Relaxed structures from a DFT study of S substituting for Al at the Σ9 (221)[1-10] symmetric tilt grain boundary in CsCl-type RuAl

They can include metastable forms and reference structures, such as a clean host or a free molecule. Learned potentials proposed many of the starting structures, and made any amorphous part.

A periodic cell (Al71Ru72S), relaxed in r2SCAN with the first 21 atoms held:
144
Lattice="6.328 6.328 0 -6.328 6.328 0 0 0 24.4298" pbc="T T T"
Al 0 2.816 0
Ru -2.109 4.213 0
Ru 2.109 4.213 0
Al -4.219 5.723 0
Al 0 5.723 0
Al 4.219 5.723 0
Al -2.109 9.144 0
Al 2.109 9.144 0
Ru 0 10.541 0
Ru -4.219 7.875 1.265
Ru 0 7.875 1.265
Ru 4.219 7.875 1.265
Al -2.109 6.27 1.67
Al 2.109 6.27 1.67
Al 0 12.598 1.67
Al -2.109 6.27 22.76
Al 2.109 6.27 22.76
Al 0 12.598 22.76
Ru -4.219 7.875 23.165
Ru 0 7.875 23.165
Ru 4.219 7.875 23.165
Ru -4.218 4.905 2.188
Ru 0.002 4.907 2.186
Ru 4.218 4.907 2.186
Al -2.107 3.626 2.647
Al 0.001 9.954 2.647
Al 2.111 3.622 2.651
Ru 0 2.118 2.94
Ru -2.105 8.446 2.939
Ru 2.111 8.448 2.945
Al -4.218 7.011 3.681
Al 0.003 7.013 3.682
Al 4.217 7.013 3.682
Ru -2.107 5.64 4.162
Ru 2.11 5.639 4.162
Ru -0.002 11.967 4.162
Al -0.002 4.188 4.638
Al -2.108 10.516 4.638
Al 2.109 10.529 4.656
Ru -2.126 2.826 5.09
Ru 2.109 2.816 5.09
Ru 0.016 9.154 5.089
Al -0.001 1.446 5.557
Al -2.109 7.773 5.557
Al 2.109 7.771 5.583
Ru -4.219 6.321 6.105
Ru 0.009 6.318 6.104
Ru 4.211 6.318 6.104
Al -2.113 4.891 6.651
Al 2.11 4.908 6.663
Al 0.004 11.218 6.651
Ru 0.012 3.524 7.117
Ru -2.121 9.852 7.117
Ru 2.11 9.813 7.259
Al -2.04 2.112 7.496
Al -0.069 8.44 7.496
Al 2.11 2.126 7.564
Ru -0.022 0.697 8.071
Ru -2.087 7.025 8.07
Ru 2.109 7.084 8.116
Al -4.219 5.741 8.517
Al 0.019 5.663 8.552
Al 4.199 5.663 8.552
Ru -2.115 4.217 9.212
Ru 2.109 4.186 9.216
Ru 0.006 10.545 9.214
S 2.107 9.012 9.504
Al -0.024 2.703 9.569
Al -2.086 9.03 9.569
Ru -4.219 7.755 10.039
Ru 0.155 7.854 10.02
Ru 4.063 7.855 10.02
Al 0.003 0.038 10.531
Al -2.113 6.365 10.531
Al 2.109 6.214 10.634
Ru -4.216 4.601 10.84
Ru -0.051 4.776 10.955
Ru 4.273 4.775 10.954
Al 2.109 3.496 12.097
Ru -0.006 2.102 12.195
Al -4.219 6.881 12.195
Al -0.025 6.932 12.191
Al 4.241 6.931 12.191
Ru -2.104 8.431 12.195
Ru 2.108 8.437 12.21
Al -2.084 3.497 12.538
Al -0.026 9.826 12.537
Ru -4.219 4.78 13.421
Ru 0.044 4.79 13.486
Ru 4.173 4.79 13.487
Al -0.001 0.03 13.887
Al -2.11 6.358 13.887
Al 2.108 6.403 13.883
Ru 0.002 7.741 14.391
Ru 4.215 7.741 14.391
Ru -4.219 7.752 14.38
Al -0.013 2.703 14.858
Al -2.097 9.031 14.857
Al 2.109 9.061 14.857
Ru 2.109 4.203 15.148
Ru -2.101 4.214 15.211
Ru -0.009 10.541 15.21
Al -4.219 5.635 15.864
Al -0.002 5.645 15.903
Al 4.22 5.645 15.903
Ru 0.004 0.694 16.377
Ru -2.114 7.021 16.377
Ru 2.109 7.028 16.374
Al 2.109 2.135 16.848
Al -2.108 2.135 16.855
Al -0.002 8.463 16.855
Ru 0.003 3.511 17.312
Ru -2.114 9.839 17.311
Ru 2.109 9.837 17.312
Al -2.11 4.885 17.78
Al 2.109 4.884 17.767
Al 0 11.213 17.779
Ru -4.219 6.328 18.311
Ru 0.002 6.331 18.325
Ru 4.217 6.331 18.325
Al 0.001 1.444 18.875
Al -2.111 7.772 18.875
Al 2.109 7.776 18.875
Ru -2.107 2.815 19.339
Ru 2.109 2.816 19.336
Ru -0.003 9.143 19.339
Al 0 4.193 19.786
Al -2.111 10.521 19.786
Al 2.109 10.521 19.783
Ru -2.11 5.636 20.268
Ru 2.108 5.636 20.265
Ru -0.001 11.964 20.268
Al -4.219 7.009 20.744
Al -0.001 7.01 20.75
Al 4.218 7.01 20.75
Ru 0.001 2.116 21.491
Ru -2.111 8.444 21.49
Ru 2.109 8.445 21.489
Al -2.109 3.622 21.779
Al 2.109 3.622 21.777
Al -0.001 9.95 21.779
Ru -4.219 4.905 22.241
Ru 0 4.905 22.242
Ru 4.218 4.905 22.242

A periodic cell (Al71Ru72S), relaxed in r2SCAN with the first 21 atoms held:
144
Lattice="6.328 6.328 0 -6.328 6.328 0 0 0 24.4298" pbc="T T T"
Al 0 2.816 0
Ru -2.109 4.213 0
Ru 2.109 4.213 0
Al -4.219 5.723 0
Al 0 5.723 0
Al 4.219 5.723 0
Al -2.109 9.144 0
Al 2.109 9.144 0
Ru 0 10.541 0
Ru -4.219 7.875 1.265
Ru 0 7.875 1.265
Ru 4.219 7.875 1.265
Al -2.109 6.27 1.67
Al 2.109 6.27 1.67
Al 0 12.598 1.67
Al -2.109 6.27 22.76
Al 2.109 6.27 22.76
Al 0 12.598 22.76
Ru -4.219 7.875 23.165
Ru 0 7.875 23.165
Ru 4.219 7.875 23.165
Ru -4.219 4.906 2.188
Ru 0.001 4.906 2.188
Ru 4.22 4.906 2.188
Al -2.108 3.624 2.649
Al 2.111 3.623 2.649
Al 0.002 9.95 2.653
Ru 0.002 2.119 2.939
Ru -2.107 8.446 2.939
Ru 2.112 8.446 2.939
Al -4.218 7.011 3.682
Al 0.001 7.013 3.683
Al 4.221 7.011 3.682
Ru -2.109 5.638 4.162
Ru 2.11 5.638 4.161
Ru 0.001 11.966 4.164
Al 0.001 4.197 4.644
Al -2.107 10.523 4.646
Al 2.109 10.523 4.646
Ru -2.109 2.82 5.088
Ru 2.11 2.82 5.088
Ru 0.001 9.147 5.096
Al 0.001 1.444 5.557
Al -2.109 7.777 5.552
Al 2.11 7.776 5.553
Ru -4.216 6.33 6.108
Ru 0.001 6.334 6.111
Ru 4.218 6.329 6.108
Al -2.108 4.885 6.655
Al 2.11 4.886 6.654
Al 0.001 11.217 6.667
Ru 0.002 3.508 7.113
Ru -2.107 9.84 7.122
Ru 2.109 9.84 7.121
Al -2.11 2.131 7.564
Al 2.112 2.131 7.564
Al 0.001 8.47 7.588
Ru 0.001 0.702 8.064
Ru -2.096 7.027 8.052
Ru 2.098 7.027 8.052
Al -4.221 5.649 8.535
Al 0.001 5.642 8.533
Al 4.222 5.649 8.534
Ru -2.106 4.196 9.235
Ru 2.106 4.196 9.235
Ru 0 10.531 9.268
Al 0 2.735 9.581
Al -2.087 9.032 9.566
Al 2.086 9.032 9.565
Ru -4.217 7.767 10.033
Ru 4.217 7.768 10.033
Ru 0 7.693 10.167
Al 0 0.057 10.545
Al -2.17 6.345 10.491
Al 2.17 6.346 10.491
Ru -4.198 4.779 10.954
Ru 4.2 4.78 10.954
Ru 0.002 4.852 10.955
Ru -0.001 2.137 12.215
Al -2.133 3.483 12.224
Al 2.133 3.484 12.22
Al -4.206 6.938 12.215
S -0.002 6.904 12.217
Al 4.203 6.938 12.215
Ru -1.993 8.378 12.216
Ru 1.99 8.379 12.216
Al -0.001 10.031 12.216
Ru -4.202 4.781 13.479
Ru 4.199 4.781 13.478
Ru -0.001 4.863 13.463
Al -0.001 0.061 13.885
Al -2.17 6.348 13.94
Al 2.169 6.348 13.94
Ru -0.001 7.699 14.267
Ru -4.218 7.77 14.397
Ru 4.217 7.771 14.397
Al 0 2.742 14.848
Al -2.087 9.034 14.867
Al 2.087 9.034 14.867
Ru -2.106 4.199 15.194
Ru 2.107 4.199 15.194
Ru -0.001 10.534 15.161
Al 0 5.642 15.893
Al -4.222 5.652 15.897
Al 4.222 5.652 15.896
Ru 0 0.707 16.367
Ru -2.096 7.03 16.38
Ru 2.096 7.029 16.38
Al 0 8.473 16.842
Al -2.112 2.134 16.865
Al 2.112 2.134 16.866
Ru 0 3.511 17.317
Ru -2.108 9.843 17.31
Ru 2.107 9.843 17.31
Al -2.109 4.886 17.775
Al 2.109 4.886 17.775
Al 0 11.219 17.763
Ru -4.217 6.331 18.323
Ru 0 6.335 18.317
Ru 4.217 6.331 18.322
Al 0 1.445 18.874
Al -2.109 7.778 18.878
Al 2.109 7.778 18.878
Ru -2.109 2.82 19.341
Ru 2.109 2.819 19.342
Ru 0 9.147 19.334
Al 0 4.197 19.786
Al -2.109 10.523 19.785
Al 2.108 10.523 19.785
Ru -2.11 5.638 20.268
Ru 2.108 5.638 20.268
Ru -0.001 11.965 20.265
Al -4.22 7.012 20.748
Al -0.001 7.013 20.746
Al 4.218 7.012 20.748
Ru -0.001 2.118 21.492
Ru -2.11 8.446 21.492
Ru 2.109 8.446 21.492
Al -2.11 3.624 21.78
Al 2.109 3.624 21.78
Al 0 9.95 21.777
Ru -4.219 4.906 22.241
Ru 0 4.906 22.242
Ru 4.219 4.906 22.241

A periodic cell (Al71Ru72S), relaxed in r2SCAN with the first 21 atoms held:
144
Lattice="6.328 6.328 0 -6.328 6.328 0 0 0 24.4298" pbc="T T T"
Al 0 2.816 0
Ru -2.109 4.213 0
Ru 2.109 4.213 0
Al -4.219 5.723 0
Al 0 5.723 0
Al 4.219 5.723 0
Al -2.109 9.144 0
Al 2.109 9.144 0
Ru 0 10.541 0
Ru -4.219 7.875 1.265
Ru 0 7.875 1.265
Ru 4.219 7.875 1.265
Al -2.109 6.27 1.67
Al 2.109 6.27 1.67
Al 0 12.598 1.67
Al -2.109 6.27 22.76
Al 2.109 6.27 22.76
Al 0 12.598 22.76
Ru -4.219 7.875 23.165
Ru 0 7.875 23.165
Ru 4.219 7.875 23.165
Ru -4.217 4.904 2.183
Ru 0.001 4.902 2.183
Ru 4.218 4.904 2.183
Al -2.107 3.622 2.647
Al 2.109 3.622 2.646
Al 0.002 9.949 2.643
Ru 0.002 2.115 2.934
Ru -2.109 8.445 2.934
Ru 2.113 8.445 2.934
Al -4.216 7.007 3.684
Al 0.001 7.007 3.669
Al 4.218 7.008 3.685
Ru 0 11.966 4.144
Ru -2.108 5.635 4.157
Ru 2.108 5.635 4.156
Al 0 4.187 4.635
Al -2.109 10.524 4.632
Al 2.109 10.524 4.631
Ru -2.108 2.816 5.083
Ru 2.108 2.815 5.082
Ru 0 9.137 5.076
Al 2.111 7.77 5.55
Al 0 1.436 5.551
Al -2.11 7.77 5.55
Ru -4.211 6.326 6.112
Ru 0 6.325 6.088
Ru 4.212 6.326 6.113
Al 2.107 4.882 6.65
Al 0.001 11.221 6.596
Al -2.105 4.882 6.651
Ru 0.001 3.504 7.105
Ru -2.107 9.844 7.092
Ru 2.108 9.844 7.092
Al -2.107 2.131 7.564
Al 2.107 2.131 7.564
Al 0 8.444 7.554
Ru 0 0.669 8.045
Ru -2.105 7.018 8.056
Ru 2.105 7.017 8.054
Al 0 5.633 8.506
Al -4.209 5.631 8.562
Al 4.209 5.629 8.564
Ru -2.091 4.218 9.248
Ru 2.089 4.218 9.245
Ru 0.001 10.522 9.179
Al -0.001 2.694 9.534
Al -2.156 9.063 9.494
Al 2.155 9.061 9.494
Ru -4.208 7.759 10.042
Ru 4.207 7.758 10.041
Ru 0 7.768 10.063
Al 0 0.082 10.512
Al -2.118 6.375 10.546
Al 2.117 6.373 10.544
Ru 0.001 4.758 10.93
Ru -4.251 4.777 10.998
Ru 4.259 4.778 11.001
S -0.002 9.73 11.372
Al -2.157 3.494 12.144
Al 2.156 3.494 12.13
Ru -0.001 2.127 12.216
Al -0.001 6.831 12.247
Al -4.201 6.939 12.228
Al 4.198 6.939 12.227
Ru -1.956 8.527 12.222
Ru 1.952 8.528 12.222
Ru 0 4.734 13.496
Ru -4.175 4.802 13.549
Ru 4.171 4.801 13.551
Al -0.002 0.075 13.918
Al -2.104 6.408 13.903
Al 2.102 6.41 13.903
Ru -0.001 7.716 14.435
Ru -4.202 7.785 14.402
Ru 4.2 7.785 14.401
Al -0.001 2.703 14.893
Al -2.073 9.036 14.895
Al 2.072 9.037 14.895
Ru -2.126 4.226 15.159
Ru 2.126 4.226 15.158
Ru -0.001 10.565 15.197
Al -0.001 5.637 15.905
Al -4.228 5.68 15.926
Al 4.227 5.681 15.927
Ru -0.001 0.714 16.396
Ru -2.109 7.022 16.399
Ru 2.108 7.022 16.399
Al -2.115 2.147 16.872
Al 2.113 2.147 16.872
Al -0.001 8.469 16.881
Ru -0.001 3.519 17.319
Ru -2.11 9.85 17.32
Ru 2.109 9.85 17.319
Al -2.111 4.884 17.782
Al 2.109 4.883 17.781
Al -0.001 11.221 17.783
Ru -4.219 6.338 18.339
Ru 0 6.331 18.329
Ru 4.217 6.338 18.34
Al -0.001 1.455 18.89
Al -2.108 7.785 18.888
Al 2.107 7.785 18.889
Ru -2.11 2.822 19.349
Ru 2.109 2.822 19.349
Ru 0 9.153 19.348
Al -0.001 4.196 19.793
Al -2.11 10.525 19.793
Al 2.109 10.525 19.793
Ru -2.11 5.642 20.272
Ru 2.108 5.641 20.271
Ru -0.001 11.97 20.274
Al -4.219 7.016 20.757
Al -0.001 7.015 20.752
Al 4.218 7.016 20.758
Ru 0 2.122 21.502
Ru -2.109 8.449 21.5
Ru 2.108 8.449 21.501
Al -2.111 3.627 21.784
Al 2.11 3.627 21.784
Al 0 9.954 21.785
Ru -4.219 4.908 22.245
Ru 0 4.908 22.244
Ru 4.218 4.908 22.245

A periodic cell (Al71Ru72S), relaxed in r2SCAN with the first 21 atoms held:
144
Lattice="6.328 6.328 0 -6.328 6.328 0 0 0 24.4298" pbc="T T T"
Al 0 2.816 0
Ru -2.109 4.213 0
Ru 2.109 4.213 0
Al -4.219 5.723 0
Al 0 5.723 0
Al 4.219 5.723 0
Al -2.109 9.144 0
Al 2.109 9.144 0
Ru 0 10.541 0
Ru -4.219 7.875 1.265
Ru 0 7.875 1.265
Ru 4.219 7.875 1.265
Al -2.109 6.27 1.67
Al 2.109 6.27 1.67
Al 0 12.598 1.67
Al -2.109 6.27 22.76
Al 2.109 6.27 22.76
Al 0 12.598 22.76
Ru -4.219 7.875 23.165
Ru 0 7.875 23.165
Ru 4.219 7.875 23.165
Ru -4.218 4.912 2.187
Ru 0.001 4.908 2.188
Ru 4.219 4.908 2.188
Al -2.108 3.626 2.651
Al 2.111 3.625 2.655
Al 0.002 9.954 2.651
Ru 0.005 2.124 2.935
Ru -2.109 8.451 2.935
Ru 2.112 8.452 2.934
Al -4.217 7.02 3.69
Al 0 7.02 3.678
Al 4.221 7.02 3.678
Ru -2.108 5.646 4.158
Ru 2.11 5.645 4.159
Ru 0 11.974 4.158
Al 0.003 4.203 4.648
Al -2.111 10.532 4.647
Al 2.11 10.534 4.637
Ru -2.101 2.828 5.089
Ru 2.11 2.831 5.103
Ru -0.008 9.157 5.089
Al 2.109 7.791 5.537
Al 0 1.449 5.556
Al -2.109 7.777 5.555
Ru -4.218 6.338 6.117
Ru 0.015 6.343 6.098
Ru 4.204 6.344 6.098
Al -2.106 4.895 6.649
Al -0.001 11.224 6.649
Al 2.11 4.902 6.66
Ru 0.011 3.52 7.136
Ru -2.118 9.848 7.135
Ru 2.11 9.843 7.1
Al -2.104 2.14 7.564
Al 2.11 2.15 7.583
Al -0.004 8.467 7.563
Ru 0.01 0.704 8.06
Ru -2.118 7.032 8.059
Ru 2.11 7.013 8.107
Al -0.065 5.635 8.484
Al 4.283 5.635 8.484
Al -4.218 5.65 8.547
Ru -2.092 4.2 9.28
Ru -0.018 10.529 9.281
Ru 2.11 4.428 9.48
Al 2.109 9.149 9.506
Al 0.022 2.703 9.553
Al -2.135 9.031 9.551
Ru 0.059 7.684 10.028
Ru 4.159 7.682 10.028
Ru -4.219 7.802 10.045
S 2.107 6.633 10.358
Al 0.04 0.074 10.534
Al -2.149 6.4 10.533
Ru -0.136 4.732 10.941
Ru 4.364 4.729 10.941
Ru -4.217 4.797 10.973
Ru 2.108 8.302 12.114
Ru -0.014 2.116 12.207
Al -4.219 6.945 12.22
Al -0.077 6.874 12.227
Al 4.293 6.873 12.227
Ru -2.097 8.445 12.207
Al 2.108 3.506 12.281
Al -2.163 3.46 12.37
Al 0.053 9.787 12.379
Ru -4.218 4.779 13.479
Ru -0.013 4.752 13.474
Ru 4.229 4.752 13.474
Al 0.009 0.034 13.906
Al 2.109 6.337 13.894
Al -2.12 6.363 13.906
Ru -4.219 7.739 14.404
Ru 0.005 7.735 14.392
Ru 4.212 7.735 14.392
Al 2.109 9.026 14.843
Al -0.002 2.69 14.88
Al -2.107 9.019 14.88
Ru -2.105 4.196 15.186
Ru 2.108 4.185 15.187
Ru -0.004 10.524 15.187
Al -4.219 5.633 15.903
Al 0.006 5.63 15.896
Al 4.211 5.63 15.896
Ru -0.003 0.68 16.387
Ru -2.106 7.007 16.387
Ru 2.109 7.016 16.375
Al -2.11 2.124 16.859
Al 2.109 2.124 16.867
Al -0.001 8.452 16.859
Ru -0.002 3.502 17.318
Ru -2.108 9.83 17.318
Ru 2.109 9.825 17.307
Al -2.112 4.872 17.78
Al 2.109 4.875 17.772
Al 0.002 11.199 17.779
Ru -4.219 6.321 18.327
Ru 0 6.32 18.325
Ru 4.218 6.32 18.325
Al -0.001 1.439 18.881
Al -2.109 7.767 18.88
Al 2.109 7.767 18.877
Ru -2.11 2.807 19.342
Ru 2.109 2.811 19.343
Ru 0 9.135 19.342
Al -0.002 4.186 19.789
Al -2.109 10.514 19.789
Al 2.109 10.512 19.784
Ru -2.111 5.631 20.269
Ru 2.108 5.63 20.267
Ru 0 11.959 20.269
Al -4.219 7.006 20.751
Al 0 7.004 20.751
Al 4.217 7.004 20.751
Ru 0 2.114 21.492
Ru -2.11 8.442 21.492
Ru 2.109 8.442 21.491
Al -2.11 3.62 21.78
Al 2.109 3.62 21.781
Al 0 9.948 21.78
Ru -4.219 4.902 22.243
Ru 0 4.902 22.244
Ru 4.218 4.901 22.244

A slab (Al71Ru72S, net moment 8.3 μB), relaxed in r2SCAN with the first 21 atoms held:
144
Lattice="6.328 6.328 0 -6.328 6.328 0 0 0 36.23" pbc="T T F"
Al -2.109 6.254 15.664
Al 2.109 6.254 15.664
Al 0 12.582 15.664
Ru -4.219 7.867 16.067
Ru 0 7.867 16.067
Ru 4.219 7.867 16.067
Ru -2.109 4.2 17.331
Ru 2.109 4.2 17.331
Al -4.219 5.71 17.33
Al 0 5.71 17.33
Al 4.219 5.71 17.33
Ru 0 10.528 17.331
Al 0 2.807 17.37
Al -2.109 9.135 17.37
Al 2.109 9.135 17.37
Ru -4.219 7.859 18.601
Ru 0 7.859 18.601
Ru 4.219 7.859 18.601
Al -2.109 6.256 18.995
Al 2.109 6.256 18.995
Al 0 12.584 18.995
Ru -4.219 4.966 6.488
Ru 0 4.965 6.489
Ru 4.218 4.965 6.489
Al -0.001 0.102 6.808
Al -2.109 6.43 6.808
Al 2.109 6.431 6.807
Ru -4.219 7.697 7.258
Ru -0.001 7.698 7.258
Ru 4.218 7.698 7.258
Al -0.001 2.719 7.772
Al -2.11 9.047 7.772
Al 2.109 9.048 7.772
Ru -2.11 4.198 8.024
Ru 2.108 4.198 8.023
Ru -0.001 10.526 8.024
Al -4.219 5.649 8.838
Al -0.001 5.649 8.837
Al 4.218 5.649 8.838
Ru 0 0.683 9.279
Ru -2.11 7.011 9.279
Ru 2.109 7.011 9.278
Al -2.109 2.109 9.739
Al 2.109 2.109 9.739
Al 0 8.437 9.739
Ru 0 3.494 10.201
Ru -2.11 9.822 10.201
Ru 2.109 9.821 10.201
Al -2.109 4.873 10.669
Al 2.109 4.873 10.669
Al 0 11.201 10.67
Ru -4.218 6.318 11.228
Ru 0.001 6.318 11.228
Ru 4.219 6.319 11.228
Al 0 1.435 11.774
Al -2.109 7.763 11.774
Al 2.11 7.763 11.774
Ru -2.109 2.812 12.232
Ru 2.109 2.812 12.232
Ru 0 9.14 12.232
Al 0 4.18 12.684
Al -2.109 10.508 12.684
Al 2.109 10.508 12.684
Ru -2.11 5.631 13.167
Ru 2.109 5.631 13.167
Ru -0.001 11.959 13.167
Al -4.218 7.009 13.649
Al 0 7.009 13.649
Al 4.218 7.009 13.649
Ru 0.001 2.109 14.399
Ru -2.108 8.438 14.4
Ru 2.11 8.438 14.4
Al -2.108 3.612 14.673
Al 2.11 3.612 14.673
Al 0.001 9.941 14.673
Ru -4.218 4.896 15.14
Ru 0 4.896 15.14
Ru 4.219 4.896 15.14
Ru -4.219 4.89 19.518
Ru -0.001 4.889 19.518
Ru 4.217 4.89 19.518
Al -2.111 3.607 19.982
Al 2.108 3.607 19.981
Al -0.001 9.935 19.982
Ru -0.002 2.097 20.278
Ru -2.111 8.426 20.28
Ru 2.108 8.425 20.28
Al -4.22 6.989 21.029
Al -0.003 6.986 21.031
Al 4.215 6.989 21.029
Ru -2.112 5.623 21.489
Ru 2.107 5.623 21.49
Ru -0.003 11.953 21.485
Al -0.003 4.186 21.973
Al -2.11 10.514 21.979
Al 2.104 10.515 21.979
Ru -2.113 2.799 22.419
Ru 2.106 2.799 22.419
Ru -0.003 9.122 22.421
Al -0.003 1.424 22.9
Al -2.114 7.754 22.899
Al 2.107 7.754 22.9
Ru -4.222 6.321 23.474
Ru -0.004 6.317 23.482
Ru 4.215 6.321 23.474
Al -0.003 11.212 23.941
Al -2.115 4.884 23.957
Al 2.108 4.884 23.957
Ru -0.004 3.507 24.439
Ru -2.116 9.831 24.45
Ru 2.108 9.832 24.449
Al -2.113 2.116 24.911
Al 2.105 2.116 24.911
Al -0.003 8.446 24.918
Ru -0.004 0.679 25.413
Ru -2.1 7.015 25.414
Ru 2.092 7.015 25.414
Al -4.217 5.595 25.966
Al -0.004 5.586 25.983
Al 4.208 5.594 25.966
Ru -2.105 4.203 26.446
Ru 2.095 4.203 26.447
Ru -0.005 10.536 26.415
Al -0.005 2.786 26.9
Al -2.098 9.116 26.921
Al 2.089 9.116 26.92
Ru -4.22 7.732 27.368
Ru 4.211 7.731 27.367
Ru -0.005 7.661 27.475
Al -0.005 0.008 27.892
Al -2.168 6.295 27.859
Al 2.157 6.296 27.86
Ru -4.222 4.911 28.48
Ru -0.006 4.929 28.538
Ru 4.211 4.911 28.479
Al -0.006 9.915 28.832
Al -2.153 3.485 28.904
Al 2.143 3.485 28.905
Ru -0.006 2.135 29.357
Ru -1.995 8.371 29.364
Ru 1.985 8.375 29.364
S -0.003 7.015 29.673
Al -4.173 7.106 29.737
Al 4.16 7.105 29.737

A slab (Al71Ru72S, net moment 7.1 μB), relaxed in r2SCAN with the first 21 atoms held:
144
Lattice="6.328 6.328 0 -6.328 6.328 0 0 0 36.23" pbc="T T F"
Al -2.109 6.254 15.664
Al 2.109 6.254 15.664
Al 0 12.582 15.664
Ru -4.219 7.867 16.067
Ru 0 7.867 16.067
Ru 4.219 7.867 16.067
Ru -2.109 4.2 17.331
Ru 2.109 4.2 17.331
Al -4.219 5.71 17.33
Al 0 5.71 17.33
Al 4.219 5.71 17.33
Ru 0 10.528 17.331
Al 0 2.807 17.37
Al -2.109 9.135 17.37
Al 2.109 9.135 17.37
Ru -4.219 7.859 18.601
Ru 0 7.859 18.601
Ru 4.219 7.859 18.601
Al -2.109 6.256 18.995
Al 2.109 6.256 18.995
Al 0 12.584 18.995
Ru -4.218 5.143 6.478
Ru 0.353 5.092 6.51
Ru 3.863 5.093 6.51
S 2.108 6.678 6.669
Al -1.935 6.374 6.815
Al 6.154 6.374 6.816
Ru -4.219 7.622 7.246
Ru 0.087 7.726 7.267
Ru 4.13 7.725 7.266
Al -0.05 2.774 7.702
Al -2.061 9.102 7.702
Al 2.109 9.198 7.806
Ru 2.109 4.143 8.105
Ru -2.138 4.221 8.074
Ru 0.027 10.548 8.074
Al -4.219 5.637 8.888
Al -0.09 5.602 8.86
Al 4.308 5.601 8.86
Ru 2.109 6.952 9.091
Ru -0.002 0.722 9.254
Ru -2.108 7.049 9.254
Al -4.219 8.431 9.739
Al 0.02 8.433 9.73
Al 4.198 8.433 9.73
Ru -0.003 3.481 10.205
Ru -2.107 9.809 10.205
Ru 2.109 9.814 10.231
Al -2.111 4.891 10.675
Al 2.109 4.894 10.674
Al 0.001 11.219 10.675
Ru -4.218 6.326 11.244
Ru 0.012 6.328 11.216
Ru 4.207 6.328 11.216
Al 2.109 7.745 11.743
Al -0.005 1.429 11.772
Al -2.105 7.757 11.772
Ru -2.115 2.81 12.227
Ru 2.109 2.81 12.231
Ru 0.005 9.138 12.226
Al -0.003 4.185 12.679
Al -2.107 10.514 12.679
Al 2.109 10.51 12.698
Ru -2.108 5.633 13.168
Ru 2.108 5.63 13.165
Ru -0.003 11.961 13.168
Al 0.001 7.007 13.645
Al 4.217 7.007 13.645
Al -4.218 7.011 13.657
Ru -0.005 2.11 14.401
Ru -2.103 8.439 14.4
Ru 2.11 8.432 14.398
Al -2.11 3.613 14.671
Al 2.11 3.61 14.673
Al 0.002 9.941 14.671
Ru -4.218 4.895 15.144
Ru 0.001 4.895 15.14
Ru 4.218 4.895 15.14
Ru -4.219 4.89 19.518
Ru 0 4.89 19.518
Ru 4.218 4.89 19.518
Al -2.11 3.608 19.982
Al 2.109 3.607 19.982
Al 0 9.936 19.982
Ru 0 2.097 20.278
Ru -2.11 8.425 20.278
Ru 2.109 8.425 20.278
Al -4.219 6.988 21.029
Al -0.001 6.988 21.029
Al 4.218 6.988 21.029
Ru -2.11 5.624 21.489
Ru 2.108 5.624 21.489
Ru -0.001 11.952 21.489
Al -0.001 4.188 21.975
Al -2.11 10.516 21.975
Al 2.109 10.516 21.975
Ru -2.11 2.798 22.42
Ru 2.109 2.798 22.42
Ru 0 9.126 22.42
Al 0 1.427 22.899
Al -2.11 7.755 22.899
Al 2.109 7.755 22.899
Ru -4.219 6.322 23.477
Ru -0.001 6.322 23.477
Ru 4.218 6.322 23.477
Al -2.11 4.882 23.954
Al 2.109 4.882 23.954
Al 0 11.21 23.954
Ru 0 3.507 24.443
Ru -2.109 9.835 24.443
Ru 2.109 9.835 24.443
Al -2.109 2.123 24.914
Al 2.109 2.123 24.914
Al 0 8.451 24.914
Ru 0 0.68 25.411
Ru -2.109 7.008 25.411
Ru 2.11 7.008 25.411
Al -4.219 5.586 25.972
Al 0 5.586 25.973
Al 4.219 5.586 25.973
Ru -2.11 4.217 26.447
Ru 2.109 4.217 26.447
Ru 0 10.545 26.447
Al -0.001 2.788 26.903
Al -2.11 9.116 26.903
Al 2.109 9.116 26.903
Ru -4.219 7.711 27.359
Ru 0 7.711 27.359
Ru 4.218 7.711 27.359
Al -0.001 0.001 27.901
Al -2.11 6.329 27.901
Al 2.109 6.329 27.901
Ru -4.219 4.895 28.494
Ru -0.001 4.895 28.494
Ru 4.218 4.895 28.494
Al -2.11 3.473 28.87
Al 2.109 3.473 28.87
Al 0 9.801 28.87
Ru 0 2.109 29.372
Ru -2.109 8.437 29.372
Ru 2.109 8.437 29.372
Al -4.219 7.091 29.734
Al -0.001 7.091 29.735
Al 4.218 7.091 29.734
